Relaxed structures: P4/nmm LaCuOS(102) on F-43m AlP(100)

2 cells of LaCuOS(102) on 6 of AlP(100), with [010] along [01-1]; the film is strained by −0.1% and −2.5% in the plane and +1.2% along its normal. The learned potential PET-MAD placed the film on the substrate, for up to three pairs of terminations. DFT then relaxed up to 6 Å on each side of the interface, with the rest of the substrate held and the rest of the film rigid, and the same atoms of each slab alone.

The strained slab of P4/nmm LaCuOS(102) alone (28 Cu, 28 La, 28 O and 28 S atoms), relaxed in r2SCAN+rVV10:
112
Lattice="0 7.7267 0 -11.59 -3.8633 0 0 0 33.6" pbc="T T F"
O -3.547 2.54 7.179
O -3.547 6.403 7.179
Cu -9.473 -1.325 7.825
Cu -9.473 2.54 7.824
S -0.168 2.54 7.849
S -0.168 6.404 7.848
La -5.791 -1.324 7.933
La -5.791 2.54 7.933
La -2.596 0.608 8.015
La -2.596 4.471 8.015
S -8.306 0.608 8.089
S -8.305 4.471 8.088
O -4.832 0.608 8.73
O -4.832 4.472 8.73
Cu -10.878 -3.255 8.848
Cu -10.875 0.609 8.846
O -6.188 -1.323 10.186
O -6.187 2.54 10.186
Cu -0.468 2.54 10.212
Cu -0.468 6.401 10.212
S -2.783 2.541 10.718
S -2.783 6.404 10.719
La -8.492 -1.322 10.813
La -8.492 2.541 10.813
La -5.235 0.609 11.107
La -5.235 4.472 11.107
S -11.004 -3.256 11.213
S -11.004 0.607 11.213
O -7.511 0.609 11.687
Cu -1.763 0.61 11.662
O -7.511 4.473 11.687
Cu -1.763 4.472 11.66
O -8.898 -1.322 13.123
O -8.898 2.542 13.123
Cu -3.089 2.542 13.13
Cu -3.089 6.406 13.13
La -11.167 -1.329 13.728
S -5.431 -1.321 13.665
La -11.167 2.535 13.728
S -5.431 2.543 13.665
La -7.95 0.612 14.015
La -7.95 4.475 14.015
S -2.1 0.609 14.072
S -2.1 4.473 14.072
O -10.221 -3.256 14.619
O -10.221 0.608 14.619
Cu -4.445 0.614 14.611
Cu -4.445 4.477 14.611
Cu -5.797 -1.321 16.058
Cu -5.797 2.542 16.058
O -0.017 2.542 16.052
O -0.017 6.405 16.052
S -8.139 -1.321 16.593
S -8.139 2.543 16.593
La -2.285 2.535 16.657
La -2.285 6.398 16.657
La -10.658 -3.252 16.944
La -10.658 0.612 16.944
S -4.809 0.609 17.001
S -4.809 4.473 17.001
Cu -7.154 0.614 17.54
O -1.34 0.608 17.547
Cu -7.154 4.477 17.54
O -1.34 4.471 17.547
Cu -8.505 -1.321 18.987
Cu -8.505 2.542 18.987
O -2.725 2.542 18.98
O -2.725 6.405 18.98
S -10.848 -1.321 19.522
S -10.848 2.543 19.522
La -4.994 -1.329 19.585
La -4.994 2.535 19.585
S -7.517 0.609 19.93
La -1.776 0.612 19.872
S -7.517 4.473 19.93
La -1.776 4.475 19.872
Cu -9.862 -3.25 20.468
Cu -9.862 0.614 20.468
O -4.048 0.608 20.476
O -4.048 4.471 20.476
Cu -11.189 -1.326 21.92
O -5.43 -1.323 21.905
Cu -11.189 2.538 21.92
O -5.43 2.54 21.905
S -1.939 2.543 22.368
S -1.939 6.406 22.368
La -7.702 -1.324 22.478
La -7.702 2.539 22.478
La -4.456 0.607 22.776
La -4.456 4.47 22.776
S -10.159 -3.257 22.861
S -10.159 0.606 22.861
O -6.752 0.608 23.398
Cu -0.886 0.612 23.358
O -6.752 4.472 23.398
Cu -0.886 4.475 23.358
Cu -2.06 2.542 24.71
Cu -2.06 6.405 24.71
O -8.117 -1.323 24.841
O -8.117 2.54 24.841
S -4.637 -1.323 25.468
S -4.637 2.54 25.468
La -10.355 -1.321 25.552
La -10.355 2.542 25.552
La -7.167 0.607 25.654
Cu -3.471 0.61 25.747
S -1.177 0.611 25.728
La -7.167 4.471 25.654
Cu -3.471 4.473 25.747
S -1.177 4.475 25.728
O -9.408 0.608 26.379
O -9.408 4.472 26.379

The interface (42 Al, 28 Cu, 28 La, 28 O, 42 P and 28 S atoms), relaxed in r2SCAN+rVV10:
196
Lattice="0 7.7267 0 -11.59 -3.8633 0 0 0 53.76" pbc="T T F"
P -5.793 -0.013 6.691
P -9.656 3.85 6.691
P -1.929 3.85 6.691
Al -7.234 -0.001 8.383
Al -4.359 0.002 8.387
Al -11.097 3.862 8.383
Al -8.222 3.865 8.387
Al -3.37 3.862 8.383
Al -0.495 3.865 8.387
P -11.588 -1.932 9.655
P -7.73 -1.93 9.658
P -7.725 1.931 9.655
P -3.867 1.934 9.658
P -3.861 5.794 9.655
P -0.004 5.797 9.658
Al -9.658 -1.901 11.038
Al -9.657 1.899 11.034
Al -1.93 1.899 11.034
Al -5.795 1.963 11.038
Al -5.793 5.763 11.034
Al -1.932 5.826 11.038
P -9.659 0 12.413
P -5.794 -0.003 12.374
P -1.932 0 12.413
P -9.658 3.861 12.374
P -5.795 3.864 12.413
P -1.931 3.861 12.374
Al -7.727 0 13.755
Al -3.863 0 13.755
Al 0 0 13.755
Al -7.727 3.863 13.755
Al -3.863 3.863 13.755
Al 0 3.863 13.755
P -7.727 -1.932 15.121
P -7.727 1.932 15.121
P -3.863 1.932 15.121
P 0 1.932 15.121
P -3.863 5.795 15.121
P 0 5.795 15.121
Al -9.658 -1.932 16.487
Al -5.795 -1.932 16.487
Al -9.658 1.932 16.487
Al -5.795 1.932 16.487
Al -1.932 1.932 16.487
Al -1.932 5.795 16.487
P -9.658 0 17.853
P -5.795 0 17.853
P -1.932 0 17.853
P -9.658 3.863 17.853
P -5.795 3.863 17.853
P -1.932 3.863 17.853
Al -7.727 0 19.219
Al -3.863 0 19.219
Al 0 0 19.219
Al -7.727 3.863 19.219
Al -3.863 3.863 19.219
Al 0 3.863 19.219
P -11.588 -1.931 20.576
P -7.722 -1.931 20.596
P -11.566 1.932 20.571
P -7.729 1.932 20.607
P -3.922 1.932 20.589
P -3.902 5.796 20.594
Al -1.965 1.933 21.88
Al -1.924 5.797 21.878
Al -9.66 -1.928 21.956
Al -5.819 -1.93 22.022
Al -9.659 1.935 21.979
Al -5.828 1.934 22.029
P -1.948 0.002 23.246
P -1.947 3.866 23.244
P -9.636 3.867 23.349
P -9.631 0.005 23.351
P -5.881 0.012 23.424
P -5.881 3.856 23.426
Al -3.865 -0.485 24.494
Al -0.028 0.426 24.492
Al -0.025 3.445 24.487
Al -3.861 4.351 24.495
Al -7.807 -0.322 24.904
Al -7.81 4.195 24.897
P -8.362 1.944 26.099
P -0.379 1.939 26.132
P -3.762 5.797 26.204
O -7.865 1.965 27.688
Cu -2.182 5.831 27.811
Cu -1.796 1.965 27.921
O -7.783 -1.888 28.119
La -10.105 -1.889 28.597
La -10.329 1.972 28.611
S -4.662 1.971 28.553
Cu -3.473 0.103 28.767
Cu -3.471 3.838 28.772
S -1.207 -0.04 28.896
S -1.202 3.97 28.891
La -6.915 -0.009 28.977
La -6.917 3.955 28.964
S -4.591 5.835 29.081
O -9.254 0.111 29.4
O -9.252 3.835 29.394
O -10.73 -1.891 30.851
O -10.784 1.974 30.864
Cu -4.78 1.977 30.876
Cu -5.045 5.838 31.294
S -7.345 1.974 31.427
S -7.402 -1.89 31.499
La -1.474 1.974 31.503
La -1.539 5.837 31.498
La -9.838 0.054 31.808
La -9.837 3.893 31.807
S -4.022 0.086 32.016
S -4.021 3.862 32.018
O -0.511 0.042 32.382
Cu -6.344 0.095 32.422
Cu -6.342 3.853 32.419
O -0.511 3.906 32.382
Cu -7.669 -1.888 33.858
Cu -7.669 1.975 33.858
O -1.889 1.975 33.852
O -1.889 5.838 33.852
S -10.011 -1.888 34.393
S -10.011 1.975 34.393
La -4.157 1.968 34.457
La -4.157 5.831 34.457
La -0.94 0.045 34.743
La -0.94 3.908 34.743
S -6.681 0.042 34.801
S -6.681 3.906 34.801
Cu -9.026 0.046 35.34
O -3.212 0.04 35.347
Cu -9.026 3.91 35.34
O -3.212 3.904 35.347
Cu -10.377 -1.888 36.787
Cu -10.377 1.975 36.787
O -4.597 1.975 36.78
O -4.597 5.838 36.78
S -1.13 1.975 37.322
S -1.13 5.839 37.322
La -6.866 -1.896 37.385
La -6.866 1.968 37.385
S -9.389 0.042 37.73
La -3.648 0.045 37.672
S -9.389 3.906 37.73
La -3.648 3.908 37.672
O -5.92 0.04 38.276
Cu -0.144 0.047 38.268
O -5.92 3.904 38.276
Cu -0.144 3.91 38.268
O -7.306 -1.889 39.709
O -7.306 1.975 39.709
Cu -1.496 1.975 39.716
Cu -1.496 5.838 39.716
La -9.574 -1.896 40.314
La -9.574 1.968 40.314
S -3.838 1.975 40.251
S -3.838 5.839 40.251
La -6.357 0.045 40.601
La -6.357 3.908 40.601
S -0.508 0.042 40.658
S -0.508 3.906 40.658
O -8.629 0.04 41.205
Cu -2.853 0.047 41.197
O -8.629 3.904 41.205
Cu -2.853 3.91 41.197
O -10.011 -1.89 42.634
O -10.011 1.973 42.634
Cu -4.179 1.97 42.649
Cu -4.179 5.834 42.649
S -6.519 -1.888 43.096
S -6.519 1.976 43.096
La -0.692 1.972 43.206
La -0.692 5.835 43.206
La -9.037 0.04 43.505
La -9.037 3.903 43.505
S -3.15 0.039 43.59
S -3.15 3.903 43.59
O -11.332 0.041 44.127
Cu -5.466 0.044 44.086
O -11.332 3.904 44.127
Cu -5.466 3.908 44.086
Cu -6.641 -1.889 45.439
Cu -6.641 1.975 45.439
O -1.107 1.973 45.57
O -1.107 5.836 45.57
S -9.217 -1.89 46.197
S -9.217 1.973 46.197
La -3.346 1.975 46.28
La -3.346 5.838 46.28
La -0.157 0.04 46.383
La -0.157 3.904 46.383
Cu -8.052 0.043 46.475
S -5.757 0.044 46.456
Cu -8.052 3.906 46.475
S -5.757 3.907 46.456
O -2.399 0.041 47.108
O -2.399 3.905 47.108
